Relaxed crystal structures

Cu3Si (P63/mmc), relaxed in PBEsol:
{"group": "P6_3/mmc", "cell": {"a": 5.104, "c": 4.095}, "sites": [["Cu", "6h", 0.8325, 0.665, 0.25], ["Si", "2c", "1/3", "2/3", 0.25]]}
